Relaxed surfaces of HfNb3In10 (Amm2)

Miller indices refer to the conventional cell with roughly a = 3.0 Å, b = 14.3 Å, c = 14.3 Å. A slab's termination, or an adsorbate's site, needn't be the most stable one. Unless it was free, the lattice is the bulk crystal's, which may come from another functional.

A (011) slab with H added as an adsorbate (1 H, 3 Hf, 30 In and 9 Nb atoms), relaxed in r2SCAN with the first 21 atoms held:
43
Lattice="8.9969 0 0 0 10.1406 0 0 0 24.4854" pbc="T T F"
In 0 0.253 6.18
In 2.999 0.253 6.18
In 5.998 0.253 6.18
In 0 7.507 6.925
In 2.999 7.507 6.925
In 5.998 7.507 6.925
Nb 1.499 1.794 8.164
Nb 4.498 1.794 8.164
Nb 7.497 1.794 8.164
In 0 4.405 8.269
In 2.999 4.405 8.269
In 5.998 4.405 8.269
In 0 9.517 9.18
In 2.999 9.517 9.18
In 5.998 9.517 9.18
Nb 1.499 6.895 9.481
Nb 4.498 6.895 9.481
Nb 7.497 6.895 9.481
In 0 2.129 10.668
In 2.999 2.129 10.668
In 5.998 2.129 10.668
In 0 5.083 11.306
In 3.004 5.115 11.357
In 5.992 5.115 11.357
In 0 8.056 11.843
In 2.994 8.083 11.866
In 6.003 8.083 11.866
Nb 1.507 3.225 13.067
Nb 4.498 3.217 13.075
Nb 7.49 3.225 13.067
In 0 0.694 13.522
In 2.994 0.688 13.745
In 6.003 0.688 13.745
In 0 5.63 14.289
In 2.989 5.676 14.41
In 6.008 5.676 14.41
Hf 1.431 8.304 14.445
Hf 4.498 8.293 14.424
Hf 7.566 8.304 14.445
In 0 2.89 15.749
In 2.997 2.974 15.813
In 6 2.974 15.813
H -0.001 8.556 15.809

A (011) slab with N added as an adsorbate (3 Hf, 30 In, 1 N and 9 Nb atoms), relaxed in r2SCAN with the first 21 atoms held:
43
Lattice="8.9969 0 0 0 10.1406 0 0 0 24.4854" pbc="T T F"
In 0 0.253 6.18
In 2.999 0.253 6.18
In 5.998 0.253 6.18
In 0 7.507 6.925
In 2.999 7.507 6.925
In 5.998 7.507 6.925
Nb 1.499 1.794 8.164
Nb 4.498 1.794 8.164
Nb 7.497 1.794 8.164
In 0 4.405 8.269
In 2.999 4.405 8.269
In 5.998 4.405 8.269
In 0 9.517 9.18
In 2.999 9.517 9.18
In 5.998 9.517 9.18
Nb 1.499 6.895 9.481
Nb 4.498 6.895 9.481
Nb 7.497 6.895 9.481
In 0 2.129 10.668
In 2.999 2.129 10.668
In 5.998 2.129 10.668
In 0 5.075 11.312
In 3.002 5.105 11.363
In 5.995 5.105 11.363
In 3.016 8.058 11.846
In 5.981 8.058 11.846
In 0 8.071 11.873
Nb 1.512 3.203 13.099
Nb 4.498 3.205 13.079
Nb 7.485 3.203 13.099
In 0 0.678 13.428
In 3.019 0.674 13.68
In 5.978 0.674 13.68
In 0 5.643 14.283
In 3.007 5.644 14.416
In 5.99 5.644 14.416
Hf 4.498 8.281 14.428
Hf 1.507 8.334 14.472
Hf 7.49 8.334 14.472
N 0 9.213 15.356
In 0 2.832 15.761
In 3.004 2.934 15.818
In 5.993 2.934 15.818

A (011) slab with N added as an adsorbate (3 Hf, 30 In, 1 N and 9 Nb atoms), relaxed in r2SCAN with the first 21 atoms held:
43
Lattice="8.9969 0 0 0 10.1406 0 0 0 24.4854" pbc="T T F"
In 0 0.253 6.18
In 2.999 0.253 6.18
In 5.998 0.253 6.18
In 0 7.507 6.925
In 2.999 7.507 6.925
In 5.998 7.507 6.925
Nb 1.499 1.794 8.164
Nb 4.498 1.794 8.164
Nb 7.497 1.794 8.164
In 0 4.405 8.269
In 2.999 4.405 8.269
In 5.998 4.405 8.269
In 0 9.517 9.18
In 2.999 9.517 9.18
In 5.998 9.517 9.18
Nb 1.499 6.895 9.481
Nb 4.498 6.895 9.481
Nb 7.497 6.895 9.481
In 0 2.129 10.668
In 2.999 2.129 10.668
In 5.998 2.129 10.668
In 0 5.069 11.271
In 3.002 5.115 11.336
In 5.995 5.115 11.336
In 3.013 8.097 11.842
In 5.984 8.096 11.842
In 0 8.037 11.878
Nb 4.498 3.232 13.066
Nb 1.523 3.26 13.1
Nb 7.474 3.26 13.1
In 0 0.667 13.52
In 3.001 0.707 13.71
In 5.996 0.707 13.709
In 0 5.607 14.258
In 3.035 5.667 14.355
In 5.961 5.666 14.355
Hf 4.499 8.324 14.436
Hf 1.527 8.273 14.466
Hf 7.469 8.274 14.466
N 0 7.629 15.518
In 0 2.808 15.778
In 3.005 2.951 15.805
In 5.992 2.951 15.805

A (011) slab (3 Hf, 30 In and 9 Nb atoms), relaxed in r2SCAN with the first 21 atoms held:
42
Lattice="8.9969 0 0 0 10.1406 0 0 0 24.4854" pbc="T T F"
In 0 0.253 6.18
In 2.999 0.253 6.18
In 5.998 0.253 6.18
In 0 7.507 6.925
In 2.999 7.507 6.925
In 5.998 7.507 6.925
Nb 1.499 1.794 8.164
Nb 4.498 1.794 8.164
Nb 7.497 1.794 8.164
In 0 4.405 8.269
In 2.999 4.405 8.269
In 5.998 4.405 8.269
In 0 9.517 9.18
In 2.999 9.517 9.18
In 5.998 9.517 9.18
Nb 1.499 6.895 9.481
Nb 4.498 6.895 9.481
Nb 7.497 6.895 9.481
In 0 2.129 10.668
In 2.999 2.129 10.668
In 5.998 2.129 10.668
In 0 5.107 11.346
In 2.998 5.109 11.351
In 5.998 5.109 11.351
In 0 8.088 11.836
In 2.999 8.083 11.837
In 5.998 8.083 11.837
Nb 1.499 3.224 13.078
Nb 4.498 3.223 13.078
Nb 7.498 3.224 13.078
In 0 0.689 13.702
In 2.999 0.692 13.707
In 5.998 0.692 13.707
In 0 5.647 14.394
In 2.998 5.647 14.402
In 5.999 5.647 14.402
Hf 1.5 8.286 14.388
Hf 4.498 8.285 14.389
Hf 7.497 8.286 14.388
In 0 2.924 15.814
In 3 2.935 15.814
In 5.997 2.935 15.814
